Relaxed structures: P63mc CdSe(0001)A on P-3m1 Ge2Sb2Te5(0001)

4 cells of CdSe(0001)A on 4 of Ge2Sb2Te5(0001), with [2-1-10] along [11-20]; the film is strained by −2.0% and −2.0% in the plane and +1.8% along its normal. The learned potential PET-MAD placed the film on the substrate, for up to three pairs of terminations. DFT then relaxed up to 6 Å on each side of the interface, with the rest of the substrate held and the rest of the film rigid, and the same atoms of each slab alone.

The interface (28 Cd, 16 Ge, 16 Sb, 28 Se and 40 Te atoms), relaxed in r2SCAN+rVV10:
128
Lattice="8.4865 0 0 -4.2433 7.3495 0 0 0 71.68" pbc="T T F"
Te 2.125 1.227 7.081
Te 6.368 1.227 7.081
Te 0.003 4.902 7.081
Te 4.247 4.902 7.081
Sb 0.006 0.004 8.787
Sb 4.249 0.004 8.787
Sb -2.116 3.679 8.787
Sb 2.127 3.679 8.787
Te 0.002 2.452 10.803
Te 4.245 2.452 10.803
Te -2.12 6.127 10.803
Te 2.124 6.127 10.803
Ge 2.122 1.225 12.462
Ge 6.365 1.225 12.462
Ge 0 4.9 12.462
Ge 4.243 4.9 12.462
Te 0 0 14.181
Te 4.243 0 14.181
Te -2.122 3.675 14.181
Te 2.122 3.675 14.181
Ge 0 2.45 15.9
Ge 4.243 2.45 15.9
Ge -2.122 6.125 15.9
Ge 2.122 6.125 15.9
Te 2.122 1.225 17.559
Te 6.365 1.225 17.559
Te 0 4.9 17.559
Te 4.243 4.9 17.559
Sb 0 0 19.588
Sb 4.243 0 19.588
Sb -2.122 3.675 19.588
Sb 2.122 3.675 19.588
Te 0 2.45 21.291
Te 4.243 2.45 21.291
Te -2.122 6.125 21.291
Te 2.122 6.125 21.291
Te 2.122 1.225 24.401
Te 6.365 1.225 24.401
Te 0 4.9 24.401
Te 4.243 4.9 24.401
Sb 0 0 26.104
Sb 4.243 0 26.104
Sb -2.122 3.675 26.104
Sb 2.122 3.675 26.104
Te 0 2.45 28.133
Te 4.243 2.45 28.133
Te -2.122 6.125 28.133
Te 2.122 6.125 28.133
Ge 2.122 1.225 29.793
Ge 6.365 1.225 29.793
Ge 0 4.9 29.793
Ge 4.243 4.9 29.793
Te 0 0 31.511
Te 4.243 0 31.511
Te -2.122 3.675 31.511
Te 2.122 3.675 31.511
Ge 0 2.45 33.23
Ge 4.243 2.45 33.23
Ge -2.122 6.125 33.23
Ge 2.122 6.125 33.23
Te 2.141 1.217 34.905
Te 6.382 1.218 34.908
Te 0.019 4.891 34.897
Te 4.262 4.891 34.905
Sb 4.226 0.049 36.925
Sb 8.47 0.007 36.9
Sb 2.133 3.665 36.921
Sb 6.313 3.662 36.923
Te 0.016 2.441 38.604
Te -2.105 6.117 38.604
Te 2.139 6.118 38.604
Te 4.258 2.443 38.685
Cd 0.041 2.28 41.813
Cd -2.23 6.24 41.809
Cd 2.342 6.255 41.808
Se 2.437 1.403 41.953
Se 6.124 1.416 41.956
Se 4.295 4.614 41.952
Se 0.055 4.923 42.017
Cd 2.205 1.276 44.589
Cd 6.365 1.276 44.591
Cd 4.287 4.881 44.587
Cd 0.045 4.927 44.69
Se 0.045 2.447 45.561
Se 4.287 2.478 45.622
Se -2.1 6.165 45.561
Se 2.193 6.165 45.561
Cd 0.054 2.473 48.218
Cd 4.298 2.473 48.218
Cd -2.067 6.148 48.218
Cd 2.176 6.148 48.218
Se 2.176 1.248 49.163
Se 6.419 1.248 49.163
Se 0.055 4.923 49.163
Se 4.298 4.923 49.163
Cd 2.176 1.249 51.806
Cd 6.419 1.249 51.806
Cd 0.054 4.924 51.806
Cd 4.297 4.924 51.806
Se 0.054 2.474 52.752
Se 4.297 2.474 52.752
Se -2.068 6.149 52.752
Se 2.176 6.149 52.752
Cd 0.054 2.473 55.395
Cd 4.298 2.473 55.395
Cd -2.067 6.148 55.395
Cd 2.176 6.148 55.395
Se 2.176 1.248 56.34
Se 6.419 1.248 56.34
Se 0.055 4.923 56.34
Se 4.298 4.923 56.34
Cd 2.176 1.249 58.984
Cd 6.419 1.249 58.984
Cd 0.054 4.924 58.984
Cd 4.297 4.924 58.984
Se 4.297 2.481 59.873
Se -2.074 6.146 59.871
Se 2.182 6.146 59.876
Se 0.053 2.473 60.044
Cd 4.301 2.675 62.493
Cd -2.228 6.055 62.49
Cd 2.359 6.068 62.496
Cd 0.052 2.475 62.745
Se 2.249 1.212 63.518
Se 6.343 1.213 63.549
Se 0.067 5.014 63.514
Se 4.305 4.928 63.743
Cd 4.29 0.02 64.598

The strained slab of P63mc CdSe(0001)A alone (28 Cd and 28 Se atoms), relaxed in r2SCAN+rVV10:
56
Lattice="8.4865 0 0 -4.2433 7.3495 0 0 0 35.84" pbc="T T F"
Se 2.444 1.41 6.604
Se 6.139 1.427 6.604
Cd 0.053 2.283 6.589
Se 4.31 4.635 6.598
Se 0.071 4.933 6.641
Cd -2.218 6.253 6.59
Cd 2.36 6.271 6.586
Cd 2.219 1.285 9.238
Cd 6.367 1.289 9.238
Cd 4.299 4.88 9.233
Cd 0.058 4.935 9.319
Se 0.053 2.457 10.214
Se -2.087 6.169 10.214
Se 2.203 6.172 10.214
Se 4.294 2.485 10.281
Cd 0.057 2.475 12.87
Cd 4.301 2.475 12.87
Cd -2.064 6.15 12.87
Cd 2.179 6.15 12.87
Se 2.179 1.25 13.815
Se 6.423 1.25 13.815
Se 0.058 4.925 13.815
Se 4.301 4.925 13.815
Cd 2.179 1.251 16.459
Cd 6.422 1.251 16.459
Cd 0.057 4.926 16.459
Cd 4.3 4.926 16.459
Se 0.057 2.476 17.404
Se 4.3 2.476 17.404
Se -2.064 6.151 17.404
Se 2.179 6.151 17.404
Cd 0.057 2.475 20.047
Cd 4.301 2.475 20.047
Cd -2.064 6.15 20.047
Cd 2.179 6.15 20.047
Se 2.179 1.25 20.992
Se 6.423 1.25 20.992
Se 0.058 4.925 20.992
Se 4.301 4.925 20.992
Cd 2.179 1.251 23.636
Cd 6.422 1.251 23.636
Cd 0.057 4.926 23.636
Cd 4.3 4.926 23.636
Se 4.3 2.483 24.525
Se -2.071 6.148 24.523
Se 2.186 6.148 24.528
Se 0.056 2.475 24.696
Cd 4.304 2.678 27.145
Cd -2.225 6.057 27.142
Cd 2.362 6.071 27.148
Cd 0.055 2.477 27.398
Se 2.252 1.214 28.17
Se 6.346 1.216 28.201
Se 0.07 5.017 28.166
Se 4.308 4.93 28.395
Cd 4.293 0.022 29.251

The interface (28 Cd, 16 Ge, 16 Sb, 28 Se and 40 Te atoms), relaxed in r2SCAN+rVV10:
128
Lattice="8.4865 0 0 -4.2433 7.3495 0 0 0 71.68" pbc="T T F"
Te 2.125 1.227 7.115
Te 6.368 1.227 7.115
Te 0.003 4.902 7.115
Te 4.247 4.902 7.115
Sb 0.006 0.004 8.821
Sb 4.249 0.004 8.821
Sb -2.116 3.679 8.821
Sb 2.127 3.679 8.821
Te 0.002 2.452 10.837
Te 4.245 2.452 10.837
Te -2.12 6.127 10.837
Te 2.124 6.127 10.837
Ge 2.122 1.225 12.497
Ge 6.365 1.225 12.497
Ge 0 4.9 12.497
Ge 4.243 4.9 12.497
Te 0 0 14.216
Te 4.243 0 14.216
Te -2.122 3.675 14.216
Te 2.122 3.675 14.216
Ge 0 2.45 15.934
Ge 4.243 2.45 15.934
Ge -2.122 6.125 15.934
Ge 2.122 6.125 15.934
Te 2.122 1.225 17.594
Te 6.365 1.225 17.594
Te 0 4.9 17.594
Te 4.243 4.9 17.594
Sb 0 0 19.623
Sb 4.243 0 19.623
Sb -2.122 3.675 19.623
Sb 2.122 3.675 19.623
Te 0 2.45 21.326
Te 4.243 2.45 21.326
Te -2.122 6.125 21.326
Te 2.122 6.125 21.326
Te 2.122 1.225 24.436
Te 6.365 1.225 24.436
Te 0 4.9 24.436
Te 4.243 4.9 24.436
Sb 0 0 26.139
Sb 4.243 0 26.139
Sb -2.122 3.675 26.139
Sb 2.122 3.675 26.139
Te 0 2.45 28.168
Te 4.243 2.45 28.168
Te -2.122 6.125 28.168
Te 2.122 6.125 28.168
Ge 2.122 1.225 29.827
Ge 6.365 1.225 29.827
Ge 0 4.9 29.827
Ge 4.243 4.9 29.827
Te 0 0 31.546
Te 4.243 0 31.546
Te -2.122 3.675 31.546
Te 2.122 3.675 31.546
Ge 0 2.45 33.265
Ge 4.243 2.45 33.265
Ge -2.122 6.125 33.265
Ge 2.122 6.125 33.265
Te 2.177 1.231 34.899
Te 6.36 1.228 34.884
Te 4.266 4.848 34.9
Te 0.015 4.891 35.081
Sb -4.243 7.349 36.894
Sb 4.23 0.022 36.966
Sb 2.103 3.685 37.02
Sb 6.338 3.675 36.969
Te 0.001 2.336 38.63
Te -2.178 6.157 38.605
Te 2.22 6.179 38.629
Te 4.256 2.442 38.882
Se -0.006 4.902 40.533
Cd 4.221 2.46 41.86
Cd -0.015 2.648 42.096
Cd -1.963 6.032 42.094
Cd 1.939 6.032 42.098
Se 8.474 0.003 42.662
Se 4.23 0.155 43.089
Se 2.232 3.606 43.099
Se 6.222 3.607 43.088
Cd 8.466 0.002 45.432
Cd 4.221 0.015 45.697
Cd 2.109 3.672 45.705
Cd 6.332 3.672 45.697
Se -0.024 2.454 46.572
Se 4.22 2.454 46.572
Se -2.145 6.128 46.572
Se 2.098 6.128 46.572
Cd -0.023 2.454 49.215
Cd 4.221 2.454 49.215
Cd -2.144 6.128 49.215
Cd 2.099 6.128 49.215
Se 4.221 0.004 50.16
Se 8.464 0.004 50.16
Se 2.099 3.678 50.16
Se 6.342 3.678 50.16
Cd 4.22 0.004 52.804
Cd 8.463 0.004 52.804
Cd 2.098 3.678 52.804
Cd 6.342 3.678 52.804
Se -0.024 2.454 53.749
Se 4.22 2.454 53.749
Se -2.145 6.128 53.749
Se 2.098 6.128 53.749
Cd -0.023 2.454 56.392
Cd 4.221 2.454 56.392
Cd -2.144 6.128 56.392
Cd 2.099 6.128 56.392
Se 4.221 0.004 57.337
Se 8.464 0.004 57.337
Se 2.099 3.678 57.337
Se 6.342 3.678 57.337
Cd 4.211 0.008 59.977
Cd 8.46 0.01 59.978
Cd 2.095 3.678 59.978
Cd 6.337 3.679 59.981
Se -0.03 2.458 60.945
Se 4.218 2.456 60.943
Se -2.151 6.127 60.941
Se 2.093 6.131 60.864
Cd 0.378 2.223 63.54
Cd 3.813 2.222 63.539
Cd 2.096 6.135 63.51
Cd -2.147 6.601 63.534
Se 2.097 3.756 64.662
Se 0.035 7.319 64.666
Se 4.157 7.319 64.664

The strained slab of P63mc CdSe(0001)A alone (28 Cd and 28 Se atoms), relaxed in r2SCAN+rVV10:
56
Lattice="8.4865 0 0 -4.2433 7.3495 0 0 0 38.4" pbc="T T F"
Se -0.04 4.914 6.962
Cd -0.042 2.7 8.555
Cd -1.953 6.023 8.56
Cd 1.874 6.02 8.559
Se 8.444 0.014 9.231
Cd 4.202 2.478 9.688
Se -2.112 3.721 9.89
Se 2.025 3.719 9.892
Se -0.04 7.319 9.883
Cd 8.444 0.006 12.103
Cd 2.061 3.692 12.498
Cd 6.34 3.691 12.496
Cd -0.043 7.335 12.491
Se -0.044 2.457 13.344
Se 4.2 2.457 13.344
Se -2.165 6.132 13.344
Se 2.078 6.132 13.344
Cd -0.043 2.457 15.988
Cd 4.201 2.457 15.988
Cd -2.164 6.131 15.988
Cd 2.079 6.131 15.988
Se 4.201 0.007 16.933
Se 8.444 0.007 16.933
Se 2.079 3.682 16.933
Se 6.322 3.682 16.933
Cd 4.2 0.007 19.576
Cd 8.443 0.007 19.576
Cd 2.078 3.682 19.576
Cd 6.322 3.682 19.576
Se -0.044 2.457 20.521
Se 4.2 2.457 20.521
Se -2.165 6.132 20.521
Se 2.078 6.132 20.521
Cd -0.043 2.457 23.165
Cd 4.201 2.457 23.165
Cd -2.164 6.131 23.165
Cd 2.079 6.131 23.165
Se 4.201 0.007 24.11
Se 8.444 0.007 24.11
Se 2.079 3.682 24.11
Se 6.322 3.682 24.11
Cd 4.191 0.011 26.75
Cd 8.44 0.013 26.751
Cd 2.075 3.681 26.751
Cd 6.317 3.683 26.753
Se 2.073 6.135 27.636
Se -0.05 2.462 27.718
Se 4.198 2.459 27.715
Se -2.171 6.13 27.713
Cd 0.358 2.226 30.313
Cd 3.794 2.225 30.311
Cd 2.076 6.138 30.282
Cd -2.167 6.604 30.306
Se 2.077 3.759 31.435
Se 0.015 7.322 31.438
Se 4.137 7.322 31.436
